Relaxed structures from a DFT study of an adlayer of CO on Hf/N-terminated HfN(100)

They can include metastable forms and reference structures, such as a clean host or a free molecule. Learned potentials proposed many of the starting structures, and made any amorphous part.

A slab (C11Hf40N40O11), relaxed in rev-vdW-DF2 with the first 40 atoms held:
102
Lattice="10.1277 0 0 0 10.1277 0 0 0 25" pbc="T T F"
N 0.01 0 6
Hf 5.074 0 6
N 3.048 1.013 6
Hf 8.112 1.013 6
Hf 1.023 2.026 6
N 6.087 2.026 6
Hf 4.061 3.038 6
N 9.125 3.038 6
N 2.035 4.051 6
Hf 7.099 4.051 6
Hf 0.01 5.064 6
N 5.074 5.064 6
Hf 3.048 6.077 6
N 8.112 6.077 6
N 1.023 7.089 6
Hf 6.087 7.089 6
N 4.061 8.102 6
Hf 9.125 8.102 6
Hf 2.035 9.115 6
N 7.099 9.115 6
Hf 0.01 0 8.265
N 5.074 0 8.265
Hf 3.048 1.013 8.265
N 8.112 1.013 8.265
N 1.023 2.026 8.265
Hf 6.087 2.026 8.265
N 4.061 3.038 8.265
Hf 9.125 3.038 8.265
Hf 2.035 4.051 8.265
N 7.099 4.051 8.265
N 0.01 5.064 8.265
Hf 5.074 5.064 8.265
N 3.048 6.077 8.265
Hf 8.112 6.077 8.265
Hf 1.023 7.089 8.265
N 6.087 7.089 8.265
Hf 4.061 8.102 8.265
N 9.125 8.102 8.265
N 2.035 9.115 8.265
Hf 7.099 9.115 8.265
Hf 5.085 0.019 10.547
Hf 8.094 1.023 10.533
Hf 1.023 2.026 10.539
Hf 4.079 3.028 10.533
Hf 7.088 4.032 10.547
Hf 0.006 5.062 10.533
Hf 3.051 6.072 10.54
Hf 6.087 7.089 10.527
Hf 9.122 8.107 10.54
Hf 2.04 9.116 10.533
N 0.007 0.003 10.563
N 3.048 1.012 10.564
N 6.087 2.026 10.591
N 9.125 3.039 10.564
N 2.038 4.048 10.563
N 5.072 5.064 10.572
N 8.11 6.073 10.565
N 1.023 7.089 10.559
N 4.063 8.106 10.565
N 7.101 9.115 10.572
N 5.074 0.005 12.748
N 8.11 1.013 12.713
N 4.063 3.038 12.713
N 7.099 4.046 12.748
N 0.01 5.053 12.744
N 6.087 7.089 12.706
N 2.035 9.126 12.744
N 1.023 2.026 12.76
Hf 2.027 4.067 12.837
N 3.055 6.073 12.768
N 9.119 8.106 12.768
Hf 0.018 10.111 12.837
Hf 3.06 1.021 12.86
Hf 9.113 3.03 12.86
Hf 5.088 5.057 12.877
Hf 8.127 6.078 12.852
Hf 1.023 7.089 12.85
Hf 4.046 8.101 12.852
Hf 7.085 9.122 12.877
Hf 6.087 2.026 13.252
C 2.907 0.971 15.123
C 9.266 3.079 15.123
C 2.095 4.144 15.124
C 5.217 5.502 15.097
C 8.248 5.931 15.12
C 1.023 7.09 15.122
C 3.925 8.248 15.12
C 6.957 8.677 15.097
C 10.077 10.035 15.124
C 6.986 1.314 15.186
C 5.187 2.737 15.185
O 5.251 5.691 16.231
O 6.923 8.487 16.231
O 2.798 0.968 16.267
O 7.354 1.117 16.269
O 4.818 2.934 16.269
O 9.375 3.083 16.267
O 2.115 4.208 16.269
O 8.312 5.869 16.265
O 1.023 7.09 16.273
O 3.862 8.31 16.265
O 10.058 9.971 16.269

A slab (C12Hf40N40O12), relaxed in rev-vdW-DF2 with the first 40 atoms held:
104
Lattice="10.1277 0 0 0 10.1277 0 0 0 25" pbc="T T F"
N 0.01 0 6
Hf 5.074 0 6
N 3.048 1.013 6
Hf 8.112 1.013 6
Hf 1.023 2.026 6
N 6.087 2.026 6
Hf 4.061 3.038 6
N 9.125 3.038 6
N 2.035 4.051 6
Hf 7.099 4.051 6
Hf 0.01 5.064 6
N 5.074 5.064 6
Hf 3.048 6.077 6
N 8.112 6.077 6
N 1.023 7.089 6
Hf 6.087 7.089 6
N 4.061 8.102 6
Hf 9.125 8.102 6
Hf 2.035 9.115 6
N 7.099 9.115 6
Hf 0.01 0 8.265
N 5.074 0 8.265
Hf 3.048 1.013 8.265
N 8.112 1.013 8.265
N 1.023 2.026 8.265
Hf 6.087 2.026 8.265
N 4.061 3.038 8.265
Hf 9.125 3.038 8.265
Hf 2.035 4.051 8.265
N 7.099 4.051 8.265
N 0.01 5.064 8.265
Hf 5.074 5.064 8.265
N 3.048 6.077 8.265
Hf 8.112 6.077 8.265
Hf 1.023 7.089 8.265
N 6.087 7.089 8.265
Hf 4.061 8.102 8.265
N 9.125 8.102 8.265
N 2.035 9.115 8.265
Hf 7.099 9.115 8.265
Hf 8.108 0.991 10.531
Hf 1.02 2.022 10.536
Hf 4.058 3.043 10.539
Hf 7.104 4.054 10.533
Hf 0.018 5.088 10.541
Hf 3.04 6.09 10.534
Hf 6.097 7.103 10.541
Hf 9.12 8.101 10.545
Hf 2.024 9.096 10.539
Hf 5.082 10.113 10.539
N 0.01 0.003 10.577
N 3.051 1.007 10.568
N 6.087 2.024 10.583
N 9.126 3.039 10.573
N 2.036 4.052 10.57
N 5.074 5.066 10.575
N 8.112 6.074 10.605
N 1.019 7.091 10.593
N 4.06 8.102 10.596
N 7.099 9.114 10.598
N 5.063 0.011 12.724
N 8.125 1.024 12.713
N 1.025 2.02 12.741
N 7.097 4.022 12.716
N 0.015 5.05 12.725
N 3.058 6.082 12.695
N 6.075 7.092 12.704
N 9.123 8.096 12.696
N 2.033 9.129 12.713
Hf 3.03 1.021 12.838
N 4.048 3.044 12.752
Hf 9.144 3.039 12.836
Hf 6.074 2.01 12.868
Hf 2.034 4.092 12.868
Hf 5.084 5.077 12.868
Hf 10.119 10.08 12.899
Hf 8.116 6.073 12.993
Hf 4.079 8.117 12.957
Hf 1.029 7.089 13.198
Hf 7.106 9.111 13.207
C 7.758 5.154 15.01
C 7.254 0.157 15.096
C 2.76 1.064 15.111
C 5.567 2.415 15.065
C 9.496 2.759 15.093
C 2.037 4.306 15.129
C 4.917 5.502 15.09
C 10.082 6.687 15.13
C 2.155 7.386 15.125
C 7.273 7.946 15.138
C 4.594 8.745 15.072
C 0.019 9.709 15.13
O 7.588 4.731 16.07
O 7.415 0.567 16.17
O 2.632 1.118 16.248
O 5.271 2.592 16.159
O 9.69 2.636 16.214
O 4.861 5.647 16.228
O 4.688 9.058 16.181
O 2.042 4.356 16.279
O 9.868 6.538 16.263
O 2.407 7.426 16.258
O 7.247 7.674 16.265
O 0.02 9.637 16.283

A slab (C12Hf40N40O12), relaxed in rev-vdW-DF2 with the first 40 atoms held:
104
Lattice="10.1277 0 0 0 10.1277 0 0 0 25" pbc="T T F"
N 0.01 0 6
Hf 5.074 0 6
N 3.048 1.013 6
Hf 8.112 1.013 6
Hf 1.023 2.026 6
N 6.087 2.026 6
Hf 4.061 3.038 6
N 9.125 3.038 6
N 2.035 4.051 6
Hf 7.099 4.051 6
Hf 0.01 5.064 6
N 5.074 5.064 6
Hf 3.048 6.077 6
N 8.112 6.077 6
N 1.023 7.089 6
Hf 6.087 7.089 6
N 4.061 8.102 6
Hf 9.125 8.102 6
Hf 2.035 9.115 6
N 7.099 9.115 6
Hf 0.01 0 8.265
N 5.074 0 8.265
Hf 3.048 1.013 8.265
N 8.112 1.013 8.265
N 1.023 2.026 8.265
Hf 6.087 2.026 8.265
N 4.061 3.038 8.265
Hf 9.125 3.038 8.265
Hf 2.035 4.051 8.265
N 7.099 4.051 8.265
N 0.01 5.064 8.265
Hf 5.074 5.064 8.265
N 3.048 6.077 8.265
Hf 8.112 6.077 8.265
Hf 1.023 7.089 8.265
N 6.087 7.089 8.265
Hf 4.061 8.102 8.265
N 9.125 8.102 8.265
N 2.035 9.115 8.265
Hf 7.099 9.115 8.265
Hf 5.089 -0.001 10.541
Hf 1.022 2.024 10.538
Hf 4.084 3.029 10.542
Hf 7.092 4.043 10.538
Hf 0.006 5.062 10.532
Hf 6.089 7.085 10.474
Hf 9.11 8.103 10.543
Hf 2.047 9.118 10.527
N 3.048 1.015 10.585
Hf 8.085 1.008 10.552
N 6.086 2.025 10.594
N 9.127 3.034 10.581
N 2.041 4.057 10.581
N 5.072 5.053 10.586
Hf 3.067 6.087 10.552
N 8.123 6.071 10.591
N 1.023 7.09 10.579
N 4.059 8.105 10.617
N 7.098 9.116 10.608
N 0.007 10.126 10.575
N 6.083 7.056 12.563
N 5.07 0.006 12.682
N 8.104 0.974 12.746
N 1.022 2.032 12.741
N 4.053 3.047 12.728
N 7.101 4.063 12.689
N 10.119 5.051 12.739
N 9.123 8.12 12.725
N 2.056 9.123 12.723
Hf 0.033 0.011 12.847
N 3.065 6.098 12.751
Hf 3.074 1.046 12.91
Hf 9.101 3.019 12.885
Hf 2.01 4.048 12.853
Hf 1.032 7.082 12.877
Hf 5.069 5.031 13
Hf 8.146 6.072 12.998
Hf 4.011 8.173 13.061
Hf 7.102 9.128 13.137
Hf 6.087 2.014 13.211
C 6.245 6.913 13.986
O 5.666 8.054 14.566
C 0.401 0.181 15.088
C 6.098 0.844 15.119
C 3.308 1.473 15.118
C 8.902 2.685 15.116
C 6.076 3.196 15.12
C 1.682 4.001 15.117
C 4.383 5.386 15.09
C 0.972 7.028 15.141
C 8.477 5.72 15.208
C 3.301 8.641 15.186
C 8.007 8.837 15.216
O 0.579 0.277 16.22
O 6.013 0.498 16.226
O 6.165 3.534 16.229
O 1.502 3.978 16.25
O 4.106 5.725 16.154
O 3.357 1.648 16.257
O 8.859 2.546 16.26
O 8.529 5.612 16.347
O 0.944 7.005 16.292
O 8.314 8.654 16.302
O 3.125 8.813 16.306

A slab (C12Hf40N40O12), relaxed in rev-vdW-DF2 with the first 40 atoms held:
104
Lattice="10.1277 0 0 0 10.1277 0 0 0 25" pbc="T T F"
N 0.01 0 6
Hf 5.074 0 6
N 3.048 1.013 6
Hf 8.112 1.013 6
Hf 1.023 2.026 6
N 6.087 2.026 6
Hf 4.061 3.038 6
N 9.125 3.038 6
N 2.035 4.051 6
Hf 7.099 4.051 6
Hf 0.01 5.064 6
N 5.074 5.064 6
Hf 3.048 6.077 6
N 8.112 6.077 6
N 1.023 7.089 6
Hf 6.087 7.089 6
N 4.061 8.102 6
Hf 9.125 8.102 6
Hf 2.035 9.115 6
N 7.099 9.115 6
Hf 0.01 0 8.265
N 5.074 0 8.265
Hf 3.048 1.013 8.265
N 8.112 1.013 8.265
N 1.023 2.026 8.265
Hf 6.087 2.026 8.265
N 4.061 3.038 8.265
Hf 9.125 3.038 8.265
Hf 2.035 4.051 8.265
N 7.099 4.051 8.265
N 0.01 5.064 8.265
Hf 5.074 5.064 8.265
N 3.048 6.077 8.265
Hf 8.112 6.077 8.265
Hf 1.023 7.089 8.265
N 6.087 7.089 8.265
Hf 4.061 8.102 8.265
N 9.125 8.102 8.265
N 2.035 9.115 8.265
Hf 7.099 9.115 8.265
Hf 8.118 0.987 10.544
Hf 1.011 2.009 10.53
Hf 4.06 3.03 10.535
Hf 7.1 4.051 10.539
Hf 0.007 5.072 10.536
Hf 3.055 6.086 10.538
Hf 6.1 7.107 10.532
Hf 2.016 9.123 10.54
Hf 5.089 10.113 10.541
N 0.009 0.002 10.594
N 3.052 1.013 10.573
N 6.09 2.023 10.57
N 9.122 3.037 10.584
N 2.034 4.051 10.571
N 5.075 5.066 10.566
N 8.114 6.077 10.578
N 1.02 7.092 10.593
N 4.06 8.105 10.591
Hf 9.115 8.129 10.552
N 7.098 9.115 10.587
N 5.073 0.004 12.718
N 8.111 1.02 12.708
N 1.024 2.038 12.702
N 7.101 4.051 12.747
N 10.125 5.044 12.733
N 3.055 6.07 12.742
N 6.091 7.088 12.699
N 9.11 8.12 12.713
N 2.026 9.117 12.703
N 4.073 3.023 12.752
Hf 2.069 4.054 12.84
Hf 5.073 5.07 12.846
Hf 3.023 0.986 12.879
Hf 6.077 2.011 12.852
Hf 9.121 3.035 12.87
Hf 8.101 6.112 12.892
Hf 1.021 7.073 12.929
Hf 4.061 8.084 12.929
Hf 0.009 -0.001 13.232
Hf 7.106 9.123 13.222
C 0.896 6.244 15.02
C 3.1 0.649 15.117
C 0.261 1.228 15.071
C 5.902 1.915 15.123
C 8.618 3.44 15.076
C 2.506 3.759 15.073
C 5.254 5.207 15.115
C 8.127 6.541 15.115
C 3.441 7.776 15.074
C 6.071 8.557 15.154
C 0.407 8.985 15.164
C 7.974 9.891 15.155
O 0.466 1.692 16.114
O 0.785 5.863 16.102
O 2.777 3.634 16.18
O 8.335 3.615 16.173
O 3.247 7.597 16.195
O 8.089 0.081 16.271
O 3.126 0.547 16.263
O 5.828 1.907 16.268
O 5.326 5.244 16.261
O 8.165 6.635 16.264
O 5.87 8.413 16.287
O 0.529 8.765 16.294

A slab (C12Hf40N40O12), relaxed in rev-vdW-DF2 with the first 40 atoms held:
104
Lattice="10.1277 0 0 0 10.1277 0 0 0 25" pbc="T T F"
N 0.01 0 6
Hf 5.074 0 6
N 3.048 1.013 6
Hf 8.112 1.013 6
Hf 1.023 2.026 6
N 6.087 2.026 6
Hf 4.061 3.038 6
N 9.125 3.038 6
N 2.035 4.051 6
Hf 7.099 4.051 6
Hf 0.01 5.064 6
N 5.074 5.064 6
Hf 3.048 6.077 6
N 8.112 6.077 6
N 1.023 7.089 6
Hf 6.087 7.089 6
N 4.061 8.102 6
Hf 9.125 8.102 6
Hf 2.035 9.115 6
N 7.099 9.115 6
Hf 0.01 0 8.265
N 5.074 0 8.265
Hf 3.048 1.013 8.265
N 8.112 1.013 8.265
N 1.023 2.026 8.265
Hf 6.087 2.026 8.265
N 4.061 3.038 8.265
Hf 9.125 3.038 8.265
Hf 2.035 4.051 8.265
N 7.099 4.051 8.265
N 0.01 5.064 8.265
Hf 5.074 5.064 8.265
N 3.048 6.077 8.265
Hf 8.112 6.077 8.265
Hf 1.023 7.089 8.265
N 6.087 7.089 8.265
Hf 4.061 8.102 8.265
N 9.125 8.102 8.265
N 2.035 9.115 8.265
Hf 7.099 9.115 8.265
Hf 8.118 0.987 10.544
Hf 1.011 2.009 10.53
Hf 4.059 3.03 10.535
Hf 7.1 4.051 10.539
Hf 0.008 5.072 10.536
Hf 3.055 6.087 10.538
Hf 6.1 7.107 10.532
Hf 2.016 9.123 10.54
Hf 5.089 10.113 10.542
N 0.009 0.002 10.594
N 3.052 1.013 10.573
N 6.09 2.023 10.569
N 9.122 3.038 10.584
N 2.034 4.052 10.571
N 5.075 5.066 10.566
N 8.114 6.077 10.577
N 1.02 7.093 10.592
N 4.06 8.105 10.59
Hf 9.114 8.13 10.552
N 7.098 9.115 10.587
N 5.074 0.003 12.72
N 8.111 1.021 12.708
N 1.024 2.039 12.701
N 7.1 4.052 12.747
N 10.125 5.045 12.734
N 3.056 6.071 12.743
N 6.092 7.088 12.699
N 9.109 8.12 12.713
N 2.025 9.117 12.704
N 4.072 3.023 12.751
Hf 2.068 4.054 12.84
Hf 5.073 5.069 12.844
Hf 3.023 0.987 12.879
Hf 6.076 2.012 12.851
Hf 9.121 3.035 12.87
Hf 8.102 6.111 12.89
Hf 1.022 7.072 12.926
Hf 4.061 8.086 12.926
Hf 0.009 0 13.23
Hf 7.106 9.123 13.225
C 0.925 6.257 15.024
C 3.099 0.659 15.118
C 0.266 1.227 15.07
C 5.882 1.942 15.121
C 8.62 3.429 15.077
C 2.502 3.756 15.073
C 5.246 5.208 15.115
C 8.148 6.515 15.116
C 3.444 7.815 15.078
C 6.099 8.516 15.158
C 0.373 8.986 15.168
C 7.948 9.923 15.155
O 0.469 1.69 16.114
O 0.825 5.885 16.109
O 2.771 3.632 16.181
O 8.341 3.598 16.176
O 3.25 7.658 16.202
O 8.065 0.131 16.266
O 3.124 0.564 16.265
O 5.802 1.947 16.266
O 5.314 5.244 16.261
O 8.191 6.603 16.265
O 5.905 8.344 16.289
O 0.478 8.762 16.299

A slab (C14Hf40N40O14), relaxed in rev-vdW-DF2 with the first 40 atoms held:
108
Lattice="10.1277 0 0 0 10.1277 0 0 0 25" pbc="T T F"
N 0.01 0 6
Hf 5.074 0 6
N 3.048 1.013 6
Hf 8.112 1.013 6
Hf 1.023 2.026 6
N 6.087 2.026 6
Hf 4.061 3.038 6
N 9.125 3.038 6
N 2.035 4.051 6
Hf 7.099 4.051 6
Hf 0.01 5.064 6
N 5.074 5.064 6
Hf 3.048 6.077 6
N 8.112 6.077 6
N 1.023 7.089 6
Hf 6.087 7.089 6
N 4.061 8.102 6
Hf 9.125 8.102 6
Hf 2.035 9.115 6
N 7.099 9.115 6
Hf 0.01 0 8.265
N 5.074 0 8.265
Hf 3.048 1.013 8.265
N 8.112 1.013 8.265
N 1.023 2.026 8.265
Hf 6.087 2.026 8.265
N 4.061 3.038 8.265
Hf 9.125 3.038 8.265
Hf 2.035 4.051 8.265
N 7.099 4.051 8.265
N 0.01 5.064 8.265
Hf 5.074 5.064 8.265
N 3.048 6.077 8.265
Hf 8.112 6.077 8.265
Hf 1.023 7.089 8.265
N 6.087 7.089 8.265
Hf 4.061 8.102 8.265
N 9.125 8.102 8.265
N 2.035 9.115 8.265
Hf 7.099 9.115 8.265
Hf 8.122 1.021 10.543
Hf 4.055 3.045 10.537
Hf 3.037 6.075 10.545
Hf 6.08 7.097 10.543
Hf 5.075 10.12 10.543
N 3.047 1.014 10.596
Hf 1.017 2.049 10.551
N 6.089 2.034 10.602
N 9.124 3.039 10.593
N 2.041 4.055 10.598
Hf 7.125 4.064 10.553
Hf 0.009 5.056 10.566
N 5.079 5.064 10.578
N 8.107 6.075 10.596
N 1.019 7.087 10.616
N 4.058 8.1 10.598
Hf 9.116 8.081 10.557
Hf 2.04 9.105 10.551
N 7.101 9.116 10.607
N 0.014 10.125 10.582
N 5.081 0.016 12.685
N 8.13 1.016 12.694
N 1.026 2.022 12.693
N 4.085 3.054 12.678
N 7.08 4.065 12.727
N 0.009 5.051 12.688
N 3.053 6.063 12.691
N 6.065 7.085 12.678
N 9.121 8.108 12.7
N 2.016 9.125 12.71
Hf 0.001 0.01 12.895
Hf 6.111 2.01 12.926
Hf 5.057 5.09 12.877
Hf 3.062 1.012 12.959
Hf 7.074 9.099 13.035
Hf 1.023 7.071 13.056
Hf 9.139 3.064 13.231
Hf 2.037 4.039 13.184
Hf 8.108 6.088 13.177
Hf 4.039 8.111 13.151
C 0.105 0.164 15.141
C 2.878 0.468 15.126
C 5.509 1.651 15.071
C 7.965 2.678 15.143
C 0.163 2.943 15.145
C 2.898 3.22 15.083
C 1.643 5.186 15.117
C 7.394 7.054 15.092
C 0.202 7.482 15.094
C 2.958 7.649 15.093
C 5.009 8.677 15.093
C 7.526 9.756 15.117
C 5.078 5.245 15.151
C 8.713 5.187 15.152
O 5.373 1.524 16.204
O 3.223 3.095 16.185
O 7.196 7.193 16.226
O 2.773 7.635 16.238
O 10.055 7.635 16.203
O 5.14 8.864 16.229
O 7.626 9.958 16.245
O 0.138 0.194 16.286
O 2.836 0.32 16.266
O 7.754 2.641 16.279
O 0.433 2.818 16.266
O 8.877 5.098 16.299
O 1.578 5.333 16.263
O 5.068 5.278 16.299

A slab (C14Hf40N40O14), relaxed in rev-vdW-DF2 with the first 40 atoms held:
108
Lattice="10.1277 0 0 0 10.1277 0 0 0 25" pbc="T T F"
N 0.01 0 6
Hf 5.074 0 6
N 3.048 1.013 6
Hf 8.112 1.013 6
Hf 1.023 2.026 6
N 6.087 2.026 6
Hf 4.061 3.038 6
N 9.125 3.038 6
N 2.035 4.051 6
Hf 7.099 4.051 6
Hf 0.01 5.064 6
N 5.074 5.064 6
Hf 3.048 6.077 6
N 8.112 6.077 6
N 1.023 7.089 6
Hf 6.087 7.089 6
N 4.061 8.102 6
Hf 9.125 8.102 6
Hf 2.035 9.115 6
N 7.099 9.115 6
Hf 0.01 0 8.265
N 5.074 0 8.265
Hf 3.048 1.013 8.265
N 8.112 1.013 8.265
N 1.023 2.026 8.265
Hf 6.087 2.026 8.265
N 4.061 3.038 8.265
Hf 9.125 3.038 8.265
Hf 2.035 4.051 8.265
N 7.099 4.051 8.265
N 0.01 5.064 8.265
Hf 5.074 5.064 8.265
N 3.048 6.077 8.265
Hf 8.112 6.077 8.265
Hf 1.023 7.089 8.265
N 6.087 7.089 8.265
Hf 4.061 8.102 8.265
N 9.125 8.102 8.265
N 2.035 9.115 8.265
Hf 7.099 9.115 8.265
Hf 1.001 2.025 10.54
Hf 4.044 3.035 10.533
Hf 7.117 4.049 10.545
Hf 0.019 5.085 10.481
Hf 3.032 6.077 10.537
Hf 6.1 7.109 10.538
Hf 5.089 10.124 10.539
N 3.045 1.006 10.603
Hf 8.119 0.99 10.551
N 6.081 2.025 10.612
N 9.125 3.038 10.621
N 2.032 4.049 10.611
N 5.077 5.065 10.591
N 8.109 6.085 10.612
N 1.026 7.103 10.584
N 4.057 8.103 10.587
Hf 9.125 8.114 10.576
Hf 2.009 9.11 10.557
N 7.104 9.118 10.597
N 0.006 10.124 10.594
N 0.081 5.157 12.6
N 8.119 1.032 12.725
N 1.01 2.005 12.665
N 4.027 3.043 12.704
N 7.096 4.05 12.695
N 3.065 6.085 12.682
N 6.086 7.079 12.701
N 9.133 8.076 12.722
N 2.037 9.11 12.722
N 5.057 10.12 12.694
Hf 3.032 1.015 12.945
Hf 5.033 5.045 12.884
Hf 4.092 8.117 12.901
Hf 6.066 2.007 12.959
Hf 8.081 6.099 13.03
Hf 9.114 2.978 13.056
Hf 2.064 4.016 13.118
Hf 1.068 7.11 13.221
Hf 0.005 10.127 13.235
Hf 7.099 9.121 13.302
C 9.832 5.132 13.992
O 0.299 4.011 14.554
C 3.467 0.766 15.141
C 0.731 0.947 15.114
C 5.757 2.697 15.075
C 4.807 5.384 15.122
C 1.721 6.101 15.139
C 6.428 0.104 15.151
C 8.548 2.412 15.184
C 2.753 3.475 15.179
C 7.766 5.44 15.175
C 6.91 7.995 15.18
C 4.025 8.142 15.157
C 0.981 8.293 15.163
C 8.921 9.624 15.165
O 0.885 1.312 16.199
O 5.676 2.878 16.209
O 6.237 0.269 16.284
O 3.571 0.721 16.283
O 8.442 2.271 16.315
O 2.91 3.364 16.311
O 7.847 5.092 16.261
O 4.755 5.477 16.265
O 1.826 5.9 16.274
O 6.781 7.671 16.287
O 4.005 8.135 16.305
O 1.206 8.568 16.267
O 8.873 9.569 16.33

A slab (C14Hf40N40O14), relaxed in rev-vdW-DF2 with the first 40 atoms held:
108
Lattice="10.1277 0 0 0 10.1277 0 0 0 25" pbc="T T F"
N 0.01 0 6
Hf 5.074 0 6
N 3.048 1.013 6
Hf 8.112 1.013 6
Hf 1.023 2.026 6
N 6.087 2.026 6
Hf 4.061 3.038 6
N 9.125 3.038 6
N 2.035 4.051 6
Hf 7.099 4.051 6
Hf 0.01 5.064 6
N 5.074 5.064 6
Hf 3.048 6.077 6
N 8.112 6.077 6
N 1.023 7.089 6
Hf 6.087 7.089 6
N 4.061 8.102 6
Hf 9.125 8.102 6
Hf 2.035 9.115 6
N 7.099 9.115 6
Hf 0.01 0 8.265
N 5.074 0 8.265
Hf 3.048 1.013 8.265
N 8.112 1.013 8.265
N 1.023 2.026 8.265
Hf 6.087 2.026 8.265
N 4.061 3.038 8.265
Hf 9.125 3.038 8.265
Hf 2.035 4.051 8.265
N 7.099 4.051 8.265
N 0.01 5.064 8.265
Hf 5.074 5.064 8.265
N 3.048 6.077 8.265
Hf 8.112 6.077 8.265
Hf 1.023 7.089 8.265
N 6.087 7.089 8.265
Hf 4.061 8.102 8.265
N 9.125 8.102 8.265
N 2.035 9.115 8.265
Hf 7.099 9.115 8.265
Hf 8.104 1.005 10.544
Hf 1.021 2.033 10.543
Hf 0.016 5.055 10.544
Hf 3.059 6.078 10.545
Hf 2.041 9.11 10.537
N 3.049 1.011 10.598
N 6.082 2.027 10.582
Hf 4.054 3.046 10.552
N 9.123 3.037 10.608
N 2.038 4.053 10.598
Hf 7.108 4.07 10.557
N 5.077 5.065 10.615
N 8.117 6.077 10.595
N 1.018 7.089 10.577
Hf 6.088 7.097 10.565
N 4.055 8.099 10.598
Hf 9.099 8.089 10.552
N 7.1 9.114 10.592
N 0.006 10.119 10.602
Hf 5.08 10.105 10.552
N 5.072 0.003 12.696
N 8.095 1.008 12.694
N 1.015 2.01 12.68
N 4.078 3.03 12.712
N 7.1 4.044 12.701
N 0.031 5.068 12.679
N 3.042 6.092 12.692
N 6.087 7.102 12.686
N 9.141 8.083 12.72
N 2.011 9.098 12.679
Hf 10.114 0.015 12.938
Hf 6.094 2.013 12.897
Hf 1.037 7.065 12.876
Hf 3.031 1.014 12.969
Hf 9.149 3.05 13.047
Hf 5.07 5.082 13.042
Hf 2.052 4.042 13.155
Hf 8.115 6.062 13.172
Hf 4.062 8.117 13.179
Hf 7.089 9.087 13.228
C 0.616 0.373 15.069
C 3.216 1.599 15.124
C 5.989 1.862 15.141
C 8.697 2.356 15.115
C 1.06 3.457 15.089
C 3.072 4.554 15.106
C 5.846 4.662 15.098
C 8.812 5.061 15.087
C 7.506 6.941 15.149
C 4.461 6.999 15.119
C 3.226 8.971 15.081
C 8.32 9.436 15.127
C 0.952 6.968 15.153
C 5.977 9.224 15.156
O 0.75 0.491 16.204
O 8.595 2.136 16.24
O 0.931 3.27 16.225
O 6.113 4.518 16.209
O 8.998 4.924 16.224
O 2.915 9.093 16.188
O 3.265 1.762 16.262
O 5.954 1.834 16.287
O 3.247 4.604 16.25
O 4.534 6.85 16.264
O 0.939 6.954 16.301
O 7.343 7.032 16.296
O 5.713 9.339 16.279
O 8.538 9.436 16.263

A slab (C14Hf40N40O14), relaxed in rev-vdW-DF2 with the first 40 atoms held:
108
Lattice="10.1277 0 0 0 10.1277 0 0 0 25" pbc="T T F"
N 0.01 0 6
Hf 5.074 0 6
N 3.048 1.013 6
Hf 8.112 1.013 6
Hf 1.023 2.026 6
N 6.087 2.026 6
Hf 4.061 3.038 6
N 9.125 3.038 6
N 2.035 4.051 6
Hf 7.099 4.051 6
Hf 0.01 5.064 6
N 5.074 5.064 6
Hf 3.048 6.077 6
N 8.112 6.077 6
N 1.023 7.089 6
Hf 6.087 7.089 6
N 4.061 8.102 6
Hf 9.125 8.102 6
Hf 2.035 9.115 6
N 7.099 9.115 6
Hf 0.01 0 8.265
N 5.074 0 8.265
Hf 3.048 1.013 8.265
N 8.112 1.013 8.265
N 1.023 2.026 8.265
Hf 6.087 2.026 8.265
N 4.061 3.038 8.265
Hf 9.125 3.038 8.265
Hf 2.035 4.051 8.265
N 7.099 4.051 8.265
N 0.01 5.064 8.265
Hf 5.074 5.064 8.265
N 3.048 6.077 8.265
Hf 8.112 6.077 8.265
Hf 1.023 7.089 8.265
N 6.087 7.089 8.265
Hf 4.061 8.102 8.265
N 9.125 8.102 8.265
N 2.035 9.115 8.265
Hf 7.099 9.115 8.265
Hf 5.077 0.002 10.543
Hf 4.036 3.034 10.546
Hf 7.116 4.038 10.539
Hf 3.033 6.078 10.541
Hf 6.088 7.092 10.543
Hf 2.019 9.131 10.485
N 0.003 0.001 10.572
N 3.047 1.014 10.623
Hf 8.137 1.009 10.559
Hf 1.012 2.026 10.578
N 6.087 2.024 10.586
N 9.128 3.037 10.596
N 2.03 4.049 10.592
Hf 0.015 5.042 10.55
N 5.074 5.056 10.598
N 8.11 6.071 10.62
N 1.019 7.083 10.597
N 4.062 8.109 10.623
Hf 9.133 8.104 10.551
N 7.106 9.115 10.611
N 1.932 9.199 12.607
N 5.105 0.031 12.692
N 8.128 1.009 12.706
N 1.009 2.025 12.707
N 4.043 3.024 12.714
N 7.096 4.038 12.697
N 0.016 5.075 12.724
N 3.05 6.072 12.662
N 6.042 7.084 12.721
N 9.145 8.089 12.677
Hf 6.117 2.024 12.913
Hf 5.062 5.048 12.922
Hf 8.092 6.058 12.992
Hf 1.014 7.055 13.02
Hf 4.098 8.098 13.025
Hf 7.09 9.099 13.049
Hf 3.076 1.059 13.094
Hf 10.095 0.021 13.246
Hf 9.135 3.047 13.248
Hf 2.027 4.067 13.196
C 2.047 8.749 13.986
O 3.115 9.455 14.525
C 7.602 6.812 15.042
C 6.209 2.124 15.15
C 8.649 4.392 15.099
C 2.864 4.848 15.119
C 5.577 4.822 15.102
C 6.293 9.442 15.102
C 8.964 9.396 15.118
C 0.928 0.398 15.219
C 3.426 1.865 15.184
C 8.925 2.027 15.197
C 1.045 3.448 15.159
C 0.655 6.64 15.215
C 4.403 7.471 15.213
O 8.579 4.55 16.245
O 5.734 4.788 16.24
O 3.022 5.091 16.241
O 7.39 6.961 16.167
O 8.894 9.124 16.242
O 6.005 9.594 16.209
O 1.201 0.391 16.34
O 8.815 1.787 16.325
O 3.522 2.109 16.302
O 6.223 2.151 16.298
O 0.96 3.31 16.311
O 0.585 6.584 16.357
O 4.442 7.401 16.35
